Relaxed structures from a DFT study of interstitial H near the interface of Al2O3 on GaN(0001)

They can include metastable forms and reference structures, such as a clean host or a free molecule. Learned potentials proposed many of the starting structures, and made any amorphous part.

A periodic cell (Al52Ga75H5N75O79, charge +1), relaxed in HSE06:
286
Lattice="11.4785 0 0 -0.4415 11.47 0 -0.3313 -0.3754 23.6772" pbc="T T T"
N 0.798 10.085 0.033
N 8.765 2.454 0.133
N 2.549 3.989 0.065
N 10.971 4.786 0.118
N 7.885 5.5 0.056
N 6.966 8.553 0.147
N 6.548 0.175 0.232
N 0.344 1.684 0.197
N 4.753 6.268 0.167
N 3.912 9.372 0.176
N 1.695 7.062 0.251
N 10.054 7.832 0.298
N 9.157 10.879 0.288
Ga 5.17 1.479 0.672
Ga 2.158 2.191 0.708
Ga 7.384 3.741 0.685
Ga 2.546 10.625 0.737
Ga 10.494 3.015 0.78
Ga 4.32 4.478 0.755
Ga 1.239 5.241 0.791
Ga 9.598 6.004 0.81
Ga 6.566 6.749 0.771
Ga 3.489 7.578 0.815
Ga 0.35 8.355 0.837
Ga 5.676 9.829 0.822
Ga 10.968 11.333 0.798
Ga 8.311 0.728 0.858
Ga 8.688 9.076 0.888
N 5.186 1.448 2.657
N 2.117 2.205 2.672
N 10.509 2.978 2.728
N 7.399 3.732 2.677
N 4.311 4.494 2.71
N 1.237 5.264 2.735
N 6.533 6.79 2.73
N 2.544 10.629 2.7
N 10.956 11.377 2.739
N 8.291 0.695 2.782
N 9.621 6.018 2.758
N 3.441 7.569 2.751
N 0.359 8.334 2.769
N 8.724 9.092 2.809
N 5.65 9.86 2.758
Ga 3.435 0.94 3.341
Ga 5.643 3.22 3.331
Ga 6.509 0.189 3.364
Ga 0.356 1.699 3.358
Ga 8.732 2.488 3.37
Ga 2.553 3.98 3.359
Ga 10.951 4.754 3.386
Ga 7.845 5.504 3.357
Ga 4.766 6.279 3.355
Ga 1.678 7.046 3.389
Ga 10.063 7.807 3.388
Ga 6.956 8.572 3.402
Ga 3.871 9.362 3.367
Ga 0.799 10.116 3.398
Ga 9.181 10.885 3.397
N 6.511 0.188 5.314
N 3.422 0.942 5.301
N 0.346 1.698 5.316
N 8.736 2.476 5.326
N 5.638 3.229 5.292
N 2.538 3.988 5.318
N 10.943 4.754 5.339
N 7.845 5.522 5.309
N 4.754 6.294 5.309
N 1.663 7.046 5.338
N 10.061 7.814 5.337
N 6.961 8.593 5.345
N 3.862 9.361 5.319
N 0.783 10.111 5.342
N 9.181 10.886 5.344
Ga 5.182 1.454 5.946
Ga 7.401 3.744 5.945
Ga 4.311 4.505 5.923
Ga 6.525 6.8 5.943
Ga 3.429 7.572 5.947
Ga 11.388 -0.079 5.983
Ga 8.283 0.686 5.953
Ga 2.101 2.207 5.968
Ga 10.505 2.969 5.971
Ga 1.223 5.266 5.982
Ga 9.608 6.029 5.954
Ga 0.343 8.326 5.978
Ga 8.742 9.096 5.964
Ga 5.629 9.875 5.952
Ga 2.542 10.634 5.968
N -0.082 -0.086 7.94
N 8.277 0.675 7.909
N 5.165 1.462 7.901
N 2.087 2.21 7.935
N 10.507 2.96 7.934
N 7.398 3.748 7.897
N 4.303 4.519 7.871
N 9.598 6.03 7.903
N 6.528 6.821 7.889
N 3.418 7.581 7.9
N 0.341 8.322 7.934
N 8.755 9.097 7.914
N 5.62 9.889 7.903
N 2.527 10.639 7.921
N 1.209 5.267 7.956
Ga 6.498 0.206 8.546
Ga 8.722 2.46 8.519
Ga 5.622 3.247 8.501
Ga 2.561 3.99 8.535
Ga 7.835 5.539 8.538
Ga 4.758 6.307 8.486
Ga 6.968 8.624 8.498
Ga 3.853 9.37 8.534
Ga 3.41 0.941 8.571
Ga 0.336 1.679 8.61
Ga 10.893 4.76 8.564
Ga 1.667 7.064 8.565
Ga 10.057 7.796 8.568
Ga 0.782 10.093 8.597
Ga 9.184 10.887 8.556
N 5.609 3.27 10.445
N 4.768 6.327 10.416
N 6.976 8.677 10.432
N 6.458 0.255 10.508
N 3.38 0.949 10.546
N 8.713 2.464 10.457
N 2.584 3.989 10.506
N 10.855 4.762 10.538
N 7.8 5.545 10.497
N 10.058 7.766 10.522
N 3.837 9.386 10.482
N 9.204 10.9 10.503
N 0.325 1.653 10.62
N 1.682 7.04 10.553
N 0.796 10.039 10.564
Ga 7.383 3.739 11.024
Ga 1.198 5.231 10.991
Ga 6.505 6.881 11.049
Ga 8.268 0.679 11.147
Ga 5.127 1.536 11.125
Ga 10.443 2.949 11.107
Ga 4.355 4.577 11.083
Ga 3.472 7.594 11.078
Ga 8.762 9.121 11.062
Ga 5.619 9.918 11.056
Ga 2.085 2.236 11.172
Ga 0.325 8.258 11.229
Ga 2.526 10.627 11.197
Ga 9.513 6.04 11.264
Ga -0.528 11.281 11.271
H 8.284 0.621 12.681
O 1.096 5.009 12.826
O 6.575 7.389 12.813
O 7.306 3.41 12.861
O 3.848 7.507 12.885
O 9.057 8.989 12.89
O 5.328 9.943 12.88
O 4.734 2.049 12.954
O 10.378 3.012 13.031
O 4.709 4.779 12.964
O 1.891 2.438 13.092
O 8.972 6.154 13.106
O 0.229 7.905 13.138
O -0.248 10.718 13.065
O 2.575 10.921 13.1
Al 8.133 7.7 13.642
Al 0.517 3.534 13.719
Al 5.67 3.407 13.767
Al 5.306 8.324 13.802
Al 8.721 2.924 13.872
Al 3.969 6.093 13.931
Al 0.815 6.402 13.886
Al 10.548 9.225 14.026
Al 4.165 10.752 13.954
Al 3.327 2.142 14.108
Al 1.083 11.211 14.298
O 8.597 1.317 14.662
O -0.4 5.504 14.759
O 2.383 6.184 14.774
Al 9.303 5.773 14.902
O 6.943 8.603 14.853
O 5.462 0.461 14.956
O 0.308 0.893 15.027
O 5.083 6.835 15.036
O 4.226 9.336 14.989
O 4.144 3.435 15.063
O 9.54 7.671 15.085
O 2.996 0.791 15.24
O 6.696 2.964 15.207
O 9.015 4.018 15.181
O 0.709 9.721 15.246
O 9.429 10.239 15.183
Al 10.059 0.491 15.284
Al 6.99 1.139 15.536
O 0.791 3.433 15.456
O 7.496 5.899 15.676
Al 7.971 9.598 15.932
Al 6.49 7.295 16.12
Al 7.491 4.189 16.313
Al -0.149 4.815 16.435
Al 4.466 0.798 16.512
Al 0.381 2.006 16.485
Al 2.339 6.37 16.546
O 7.242 11.079 16.505
Al 4.006 9.056 16.673
O 10.195 1.376 16.791
Al 4.312 3.833 16.787
O 2.49 8.128 16.834
O 9.728 5.769 16.945
Al 0.97 9.151 16.88
Al 9.609 7.546 17.005
O 0.75 6.144 17.065
O 7.958 8.25 17.092
O 6.109 1.393 17.156
O 5.293 7.99 17.347
O 5.91 4.418 17.377
O 3.259 5.14 17.437
O 10.788 8.827 17.404
O 3.929 10.689 17.424
O 3.748 2.265 17.502
H 2.293 1.492 17.562
O -0.189 3.432 17.635
O 1.398 1.136 17.768
O 8.492 3.767 17.799
Al 7.154 0.355 18.04
Al 9.605 2.438 18.06
O 1.567 9.82 18.477
Al 9.094 5.324 18.666
O 8.491 1.16 18.77
O 9.714 7.205 18.986
Al 5.069 7.644 19.073
Al 10.251 9.229 19.09
Al 1.506 -0.094 19.202
Al 5.963 4.655 19.176
O 5.879 10.784 19.205
Al 3.551 2.366 19.337
Al 4.053 10.61 19.318
O -0.644 10.967 19.253
Al 0.276 3.454 19.445
O 2.155 3.575 19.367
Al 2.922 5.285 19.356
O 4.668 5.969 19.423
O 3.732 8.774 19.398
O 8.674 10.085 19.36
O 3.296 0.572 19.526
O 10.668 4.919 19.549
O 1.689 6.606 19.505
O 10.618 2.087 19.551
Al 9.847 0.434 19.685
O 7.573 5.218 19.705
Al 1.933 8.405 19.656
O 5.005 3.265 19.773
Al -0.191 6.632 19.8
O 6.485 8.096 19.94
Al 7.089 9.692 19.863
O 0.112 8.476 20.068
O 1.547 -0.299 21.123
O 0.548 3.621 21.328
O 3.09 5.082 21.282
O 3.94 10.615 21.273
O 9.334 0.596 21.424
O 6.779 2.037 21.41
O 3.41 2.25 21.41
O 2.033 8.647 21.467
O 8.973 3.847 21.601
O 5.856 4.796 21.593
O 10.803 6.333 21.568
O 7.226 9.76 21.631
Al 3.129 0.415 21.689
Al 5.366 2.975 21.655
Al 7.64 5.144 21.667
O 8.032 6.93 21.73
O 4.823 7.638 21.733
O 10.029 9.253 21.741
Al 0.46 9.568 21.764
Al 8.397 2.115 21.927
Al 2.244 3.629 21.863
Al 10.613 4.536 21.904
Al 6.633 8.066 21.889
Al 4.493 5.889 21.983
Al 3.658 8.997 22.001
Al 9.64 7.523 22.151
Al 8.757 10.455 22.15
H 6.268 -0.222 22.891
H -0.016 1.29 22.855
H 1.35 6.72 22.911
N 3.097 0.518 23.633
N 5.269 2.869 23.654

A periodic cell (Al52Ga75H5N75O79, net moment 1 μB), relaxed in HSE06:
286
Lattice="11.4785 0 0 -0.4415 11.47 0 -0.3313 -0.3754 23.6772" pbc="T T T"
N 5.61 3.259 0.005
N 8.764 2.467 0.145
N 2.542 4.009 0.081
N 10.975 4.79 0.144
N 7.89 5.508 0.063
N 0.804 10.099 0.059
N 6.552 0.187 0.246
N 0.349 1.696 0.212
N 4.758 6.278 0.176
N 6.978 8.565 0.16
N 3.921 9.384 0.184
N 1.697 7.072 0.261
N 10.066 7.838 0.294
N 9.165 10.899 0.291
Ga 5.177 1.496 0.698
Ga 2.165 2.206 0.724
Ga 7.381 3.753 0.701
Ga 2.557 10.638 0.749
Ga 10.494 3.017 0.798
Ga 4.322 4.488 0.766
Ga 1.244 5.254 0.812
Ga 9.598 6.017 0.82
Ga 6.57 6.761 0.777
Ga 3.494 7.592 0.819
Ga 0.355 8.367 0.846
Ga 5.682 9.839 0.83
Ga 10.974 11.345 0.813
Ga 8.313 0.738 0.868
Ga 8.701 9.09 0.887
N 5.187 1.456 2.678
N 2.113 2.214 2.687
N 10.504 2.983 2.742
N 7.398 3.74 2.692
N 4.307 4.502 2.723
N 6.531 6.797 2.737
N 2.543 10.635 2.713
N 8.288 0.702 2.791
N 1.232 5.273 2.75
N 9.616 6.026 2.766
N 3.439 7.576 2.756
N 0.355 8.34 2.778
N 8.724 9.1 2.811
N 5.649 9.867 2.766
N 10.952 11.385 2.753
Ga 5.64 3.229 3.346
Ga 6.507 0.195 3.378
Ga 3.432 0.947 3.353
Ga 0.353 1.706 3.373
Ga 8.725 2.495 3.386
Ga 2.549 3.987 3.374
Ga 10.944 4.762 3.398
Ga 7.84 5.512 3.372
Ga 4.762 6.287 3.364
Ga 1.676 7.055 3.399
Ga 10.058 7.814 3.399
Ga 6.955 8.579 3.409
Ga 3.87 9.369 3.376
Ga 0.796 10.123 3.407
Ga 9.177 10.892 3.407
N 6.502 0.191 5.324
N 3.412 0.945 5.309
N 0.334 1.701 5.327
N 8.723 2.479 5.339
N 5.629 3.233 5.303
N 2.528 3.991 5.328
N 10.93 4.757 5.347
N 7.833 5.525 5.322
N 4.746 6.298 5.315
N 1.653 7.049 5.343
N 10.047 7.815 5.344
N 6.949 8.596 5.35
N 3.854 9.364 5.325
N 0.772 10.113 5.347
N 9.167 10.889 5.352
Ga 4.302 4.509 5.935
Ga 11.374 -0.079 5.991
Ga 8.269 0.689 5.971
Ga 5.172 1.457 5.959
Ga 2.091 2.207 5.98
Ga 10.492 2.972 5.985
Ga 7.388 3.747 5.965
Ga 1.21 5.268 5.991
Ga 9.595 6.03 5.971
Ga 6.514 6.804 5.959
Ga 3.419 7.575 5.955
Ga 0.33 8.327 5.985
Ga 8.726 9.097 5.976
Ga 5.618 9.879 5.967
Ga 2.532 10.636 5.976
N -0.106 -0.093 7.941
N 8.256 0.678 7.922
N 5.148 1.461 7.904
N 2.071 2.204 7.938
N 10.487 2.961 7.942
N 7.379 3.748 7.914
N 4.288 4.518 7.876
N 9.577 6.024 7.917
N 6.51 6.823 7.903
N 3.402 7.581 7.9
N 0.318 8.315 7.933
N 8.728 9.093 7.92
N 5.602 9.894 7.913
N 2.51 10.634 7.92
N 1.189 5.265 7.956
Ga 8.705 2.461 8.543
Ga 5.601 3.241 8.524
Ga 2.543 3.988 8.539
Ga 4.737 6.306 8.498
Ga 6.941 8.627 8.524
Ga 3.836 9.368 8.547
Ga 6.475 0.212 8.575
Ga 3.398 0.934 8.584
Ga 0.315 1.673 8.614
Ga 10.877 4.757 8.582
Ga 7.812 5.538 8.565
Ga 1.651 7.061 8.568
Ga 10.032 7.794 8.575
Ga 0.764 10.086 8.596
Ga 9.158 10.882 8.565
N 4.736 6.325 10.421
N 6.43 0.267 10.53
N 3.363 0.926 10.54
N 8.697 2.467 10.479
N 5.582 3.262 10.456
N 2.562 3.985 10.491
N 7.771 5.545 10.525
N 1.663 7.032 10.541
N 10.02 7.76 10.519
N 6.932 8.682 10.455
N 3.811 9.379 10.485
N 0.767 10.019 10.548
N 9.162 10.884 10.502
N 0.294 1.636 10.601
N 10.839 4.755 10.558
Ga 1.189 5.226 11.002
Ga 10.435 2.936 11.133
Ga 7.349 3.731 11.054
Ga 4.328 4.569 11.093
Ga 6.462 6.884 11.071
Ga 3.444 7.592 11.094
Ga 8.723 9.11 11.082
Ga 5.576 9.938 11.098
Ga 8.24 0.677 11.164
Ga 5.084 1.54 11.205
Ga 2.073 2.216 11.155
Ga 0.294 8.235 11.221
Ga 2.492 10.612 11.203
Ga -0.564 11.261 11.247
Ga 9.494 6.036 11.278
H 8.298 0.614 12.697
O 1.112 5.025 12.836
O 6.495 7.402 12.835
O 7.264 3.374 12.877
O 4.702 4.797 12.946
O 3.8 7.516 12.904
O 8.991 8.918 12.904
O 5.22 10.023 12.904
O 4.657 2.015 12.995
O 1.82 2.451 12.981
O -0.352 10.635 13.007
O 10.369 3.021 13.066
O 8.96 6.122 13.135
O 0.145 7.775 13.081
O 2.468 10.837 13.093
Al 0.522 3.563 13.739
Al 8.051 7.651 13.659
Al 5.575 3.351 13.781
Al 5.214 8.409 13.824
Al 8.692 2.921 13.876
Al 3.963 6.093 13.948
Al 0.81 6.374 13.928
Al 10.49 9.114 14.035
Al 4.052 10.93 14.021
Al 0.991 11.011 14.215
Al 2.939 2.361 14.382
O 8.607 1.328 14.69
O -0.31 5.252 14.831
O 2.369 6.226 14.812
Al 9.318 5.751 14.913
O 6.917 8.624 14.862
O 5.554 0.459 15.023
O 0.353 0.759 15.019
O 4.114 3.595 15.046
O 4.177 9.429 15.005
O 5.037 6.882 15.068
O 9.628 7.619 15.089
O 0.569 9.472 15.073
O 3.14 0.773 15.195
O 6.649 2.987 15.233
O 8.962 4.026 15.18
O 9.383 10.225 15.17
Al 10.082 0.472 15.275
O 1.364 3.108 15.279
Al 7.022 1.176 15.59
O 7.488 5.943 15.649
Al 7.93 9.635 15.942
Al 6.466 7.325 16.122
Al 7.462 4.223 16.297
Al 0.552 1.96 16.439
Al 4.509 0.866 16.525
Al -0.199 5.008 16.624
Al 2.346 6.509 16.572
O 7.272 11.109 16.57
O 10.28 1.461 16.716
Al 4.002 9.159 16.692
Al 4.318 3.954 16.768
Al 1 9.398 16.831
O 9.702 5.829 16.937
O 2.498 8.245 16.889
Al 9.66 7.634 17.006
H 1.739 0.199 17.118
O 0.73 6.342 17.074
O 7.983 8.27 17.074
O 6.164 1.453 17.217
O 3.825 2.371 17.422
O 5.923 4.512 17.389
O 5.299 8.06 17.359
O 10.82 8.93 17.445
O 0.011 3.474 17.482
O 3.241 5.239 17.456
O 3.989 10.765 17.492
O 1.43 0.975 17.721
O 8.535 3.808 17.776
Al 9.62 2.446 17.992
Al 7.165 0.38 18.089
Al 9.079 5.37 18.673
O 1.646 9.856 18.672
O 8.541 1.192 18.754
O 9.719 7.221 18.979
Al 5.095 7.677 19.078
Al 10.292 9.284 19.125
Al 3.555 2.392 19.179
Al 5.96 4.675 19.197
Al 1.543 -0.064 19.303
O 5.9 10.82 19.268
Al 0.33 3.498 19.391
O 2.183 3.597 19.356
O 10.725 4.95 19.404
Al 2.948 5.319 19.371
O 4.689 6.003 19.448
O 8.696 10.122 19.379
Al 4.043 10.637 19.355
O -0.612 10.997 19.393
O 10.677 2.139 19.45
O 1.701 6.617 19.531
O 3.779 8.783 19.488
O 3.321 0.653 19.595
Al 9.877 0.487 19.695
O 7.582 5.221 19.72
Al 1.954 8.416 19.699
O 4.975 3.291 19.762
Al -0.178 6.654 19.785
O 6.518 8.11 19.95
Al 7.112 9.711 19.877
O 0.108 8.467 20.113
O 1.574 -0.246 21.214
O 0.559 3.656 21.304
O 3.096 5.109 21.295
O 3.949 10.649 21.31
O 9.348 0.643 21.428
O 6.768 2.073 21.417
O 3.453 2.302 21.519
O 10.773 6.296 21.538
O 2.037 8.653 21.512
O 8.993 3.853 21.6
O 5.858 4.802 21.596
O 7.248 9.775 21.648
Al 3.164 0.473 21.723
Al 5.322 2.978 21.654
Al 7.644 5.149 21.678
O 8.04 6.936 21.742
O 4.85 7.654 21.764
O 10.04 9.268 21.768
Al 0.479 9.596 21.789
Al 8.382 2.136 21.942
Al 2.259 3.649 21.873
Al 10.627 4.524 21.947
Al 6.65 8.082 21.898
Al 4.507 5.907 21.989
Al 3.674 9.016 21.998
Al 9.654 7.527 22.143
Al 8.777 10.483 22.149
H 6.262 -0.208 22.904
H -0.005 1.296 22.871
H 1.358 6.731 22.92
N 3.109 0.536 23.674

A periodic cell (Al52Ga75H5N75O79, net moment 1 μB), relaxed in HSE06:
286
Lattice="11.4785 0 0 -0.4415 11.47 0 -0.3313 -0.3754 23.6772" pbc="T T T"
N 2.554 3.994 0.042
N 8.77 2.448 0.127
N 10.982 4.77 0.115
N 7.891 5.491 0.056
N 0.817 10.06 0.077
N 6.565 0.162 0.244
N 0.363 1.672 0.195
N 4.779 6.263 0.207
N 6.99 8.548 0.158
N 3.926 9.347 0.217
N 1.708 7.048 0.264
N 10.073 7.812 0.291
N 9.181 10.879 0.281
Ga 5.194 1.476 0.688
Ga 2.184 2.193 0.685
Ga 7.382 3.732 0.677
Ga 4.325 4.462 0.747
Ga 10.505 2.999 0.773
Ga 1.252 5.224 0.787
Ga 9.608 5.986 0.803
Ga 6.587 6.745 0.785
Ga 3.499 7.56 0.842
Ga 5.694 9.818 0.836
Ga 2.571 10.62 0.753
Ga 10.988 11.325 0.804
Ga 8.326 0.719 0.853
Ga 0.363 8.331 0.854
Ga 8.713 9.071 0.881
N 5.202 1.439 2.67
N 2.127 2.199 2.662
N 10.517 2.967 2.723
N 7.408 3.724 2.675
N 4.318 4.483 2.711
N 1.243 5.254 2.735
N 6.547 6.784 2.742
N 2.556 10.62 2.714
N 10.967 11.368 2.743
N 8.303 0.685 2.779
N 9.628 6.007 2.754
N 3.448 7.557 2.772
N 0.367 8.319 2.782
N 8.739 9.084 2.805
N 5.663 9.849 2.77
Ga 3.444 0.935 3.339
Ga 5.652 3.214 3.332
Ga 6.522 0.18 3.369
Ga 0.369 1.693 3.353
Ga 8.739 2.479 3.366
Ga 2.56 3.97 3.356
Ga 10.958 4.744 3.383
Ga 7.855 5.493 3.361
Ga 4.777 6.266 3.358
Ga 1.685 7.032 3.398
Ga 10.069 7.795 3.392
Ga 6.971 8.564 3.409
Ga 3.883 9.353 3.376
Ga 0.809 10.106 3.4
Ga 9.192 10.877 3.397
N 6.518 0.18 5.316
N 3.425 0.935 5.298
N 0.349 1.69 5.311
N 8.738 2.467 5.323
N 5.643 3.223 5.291
N 2.541 3.981 5.315
N 10.945 4.746 5.336
N 7.85 5.513 5.312
N 4.762 6.286 5.311
N 1.667 7.037 5.343
N 10.063 7.803 5.339
N 6.968 8.585 5.35
N 3.87 9.353 5.325
N 0.787 10.101 5.342
N 9.184 10.876 5.344
Ga 5.187 1.447 5.943
Ga 7.404 3.736 5.948
Ga 4.315 4.498 5.921
Ga 6.53 6.792 5.949
Ga 11.392 -0.088 5.98
Ga 8.287 0.678 5.957
Ga 2.104 2.199 5.966
Ga 10.507 2.96 5.967
Ga 1.225 5.257 5.983
Ga 9.611 6.02 5.961
Ga 3.434 7.563 5.95
Ga 0.345 8.316 5.981
Ga 8.746 9.086 5.972
Ga 5.635 9.868 5.958
Ga 2.546 10.627 5.966
N -0.085 -0.098 7.933
N 8.278 0.668 7.909
N 5.164 1.455 7.888
N 2.084 2.202 7.926
N 10.502 2.953 7.926
N 7.396 3.743 7.897
N 4.301 4.515 7.862
N 9.596 6.023 7.909
N 6.528 6.814 7.894
N 3.419 7.575 7.9
N 0.336 8.313 7.932
N 8.754 9.086 7.919
N 5.622 9.885 7.905
N 2.526 10.629 7.912
N 1.204 5.264 7.951
Ga 8.718 2.455 8.522
Ga 5.615 3.239 8.5
Ga 2.558 3.985 8.526
Ga 7.833 5.53 8.55
Ga 4.756 6.299 8.489
Ga 6.966 8.618 8.509
Ga 3.854 9.366 8.534
Ga 6.494 0.207 8.553
Ga 3.412 0.931 8.565
Ga 0.33 1.668 8.603
Ga 10.891 4.75 8.563
Ga 1.666 7.062 8.566
Ga 10.057 7.788 8.581
Ga 0.782 10.084 8.595
Ga 9.182 10.877 8.559
N 5.593 3.268 10.428
N 4.761 6.321 10.416
N 6.968 8.674 10.441
N 6.451 0.263 10.506
N 3.376 0.931 10.517
N 8.701 2.462 10.456
N 2.573 3.992 10.481
N 10.853 4.75 10.534
N 7.796 5.54 10.511
N 1.678 7.045 10.55
N 10.055 7.757 10.537
N 3.835 9.384 10.476
N 9.194 10.884 10.501
N 0.307 1.637 10.592
N 0.791 10.024 10.553
Ga 7.356 3.728 11.032
Ga 1.198 5.234 10.977
Ga 8.258 0.675 11.144
Ga 2.089 2.221 11.138
Ga 10.435 2.933 11.105
Ga 4.339 4.565 11.084
Ga 6.494 6.877 11.057
Ga 3.471 7.596 11.077
Ga 8.754 9.111 11.08
Ga 5.612 9.931 11.056
Ga 5.104 1.542 11.173
Ga 2.517 10.623 11.194
Ga 9.515 6.024 11.27
Ga 0.321 8.253 11.254
Ga -0.533 11.267 11.259
H 8.316 0.61 12.676
O 1.056 5.075 12.809
O 6.568 7.384 12.822
O 4.678 2.013 12.936
O 7.238 3.394 12.853
O 3.858 7.531 12.879
O 9.046 8.96 12.909
O 5.319 9.993 12.877
O 1.798 2.475 12.954
O 10.322 3.049 13.031
O 4.663 4.784 12.955
O -0.257 10.65 13.031
O 9.012 6.138 13.136
O 2.532 10.862 13.087
O 0.207 7.875 13.173
Al 0.467 3.604 13.674
Al 8.124 7.67 13.654
Al 5.537 3.337 13.765
Al 5.292 8.372 13.799
Al 8.644 2.934 13.86
Al 3.972 6.113 13.928
Al 0.792 6.391 13.947
Al 4.129 10.842 13.933
Al 10.539 9.209 14.049
Al 1.062 11.197 14.262
Al 2.837 2.412 14.416
O 8.523 1.329 14.659
O -0.334 5.274 14.831
O 2.382 6.24 14.773
O 6.953 8.607 14.844
O 0.229 0.913 14.871
Al 9.315 5.744 14.93
O 5.386 0.505 14.996
O 5.065 6.874 15.045
O 4.237 9.399 14.972
O 4.093 3.52 15.079
O 9.622 7.641 15.109
Al 10.014 0.523 15.239
O 2.889 0.804 15.235
O 6.621 2.986 15.201
O 1.326 3.234 15.203
O 8.932 4.023 15.168
O 9.401 10.26 15.182
O 0.666 9.743 15.267
Al 6.912 1.174 15.54
O 7.493 5.939 15.676
Al 7.942 9.631 15.923
Al 6.48 7.323 16.117
Al 0.47 2.066 16.289
Al 7.418 4.216 16.286
Al 4.377 0.87 16.532
Al 2.372 6.518 16.529
O 7.165 11.081 16.472
Al -0.175 5.059 16.636
O 10.231 1.498 16.689
Al 4.044 9.154 16.662
Al 4.254 3.901 16.815
O 2.528 8.259 16.849
O 0.713 6.482 16.945
Al 0.961 9.213 16.917
O 9.703 5.818 16.954
Al 9.62 7.613 17.041
O 7.964 8.287 17.084
O 6.071 1.434 17.173
O 5.308 8.052 17.344
O 0.042 3.513 17.443
O 5.877 4.463 17.382
O 3.224 5.261 17.419
O 3.692 2.329 17.477
O 10.768 8.923 17.459
O 3.944 10.746 17.453
O 8.475 3.806 17.754
Al 7.082 0.336 18.006
H 1.375 1.54 17.975
Al 9.493 2.417 17.975
O 1.552 9.905 18.541
O 8.467 1.1 18.671
Al 9.093 5.317 18.694
O 1.472 1.651 19.043
O 9.724 7.201 18.996
Al 5.093 7.674 19.064
Al 5.928 4.631 19.193
Al 10.293 9.3 19.151
O 5.915 10.755 19.215
Al 3.354 2.348 19.276
Al 0.381 3.33 19.36
O 10.762 4.917 19.401
Al 2.954 5.408 19.387
O 4.691 6.007 19.422
O 3.751 8.79 19.422
O 8.706 10.103 19.38
Al 4.118 10.604 19.361
O -0.623 11.027 19.378
Al 1.545 -0.086 19.487
O 10.441 2.217 19.456
O 2.212 3.822 19.451
O 1.692 6.682 19.457
O 3.477 0.511 19.681
Al 9.831 0.498 19.667
O 7.565 5.188 19.713
Al 1.948 8.453 19.675
O 4.915 3.263 19.753
Al -0.172 6.628 19.785
O 6.511 8.094 19.943
Al 7.131 9.683 19.868
O 0.127 8.491 20.108
O 0.531 3.548 21.307
O 1.185 11.117 21.276
O 9.328 0.618 21.409
O 6.77 2.065 21.387
O 3.067 5.201 21.355
O 4.043 10.563 21.381
O 3.398 2.276 21.453
O 10.796 6.282 21.534
O 2.064 8.61 21.498
Al 5.313 2.961 21.596
O 8.978 3.848 21.596
O 5.844 4.788 21.585
O 7.263 9.751 21.637
Al 3.245 0.411 21.708
Al 7.633 5.128 21.663
O 8.042 6.915 21.731
Al 2.243 3.674 21.801
O 4.863 7.632 21.764
O 10.051 9.236 21.768
Al 0.495 9.519 21.832
Al 8.383 2.125 21.92
Al 10.632 4.486 21.897
Al 6.656 8.065 21.896
Al 4.514 5.898 22.031
Al 3.686 8.967 22.046
Al 9.656 7.494 22.141
Al 8.789 10.463 22.138
H 6.262 -0.248 22.902
H 0.006 1.282 22.854
H 1.387 6.706 22.923
N 3.134 0.51 23.66
N 5.278 2.858 23.652
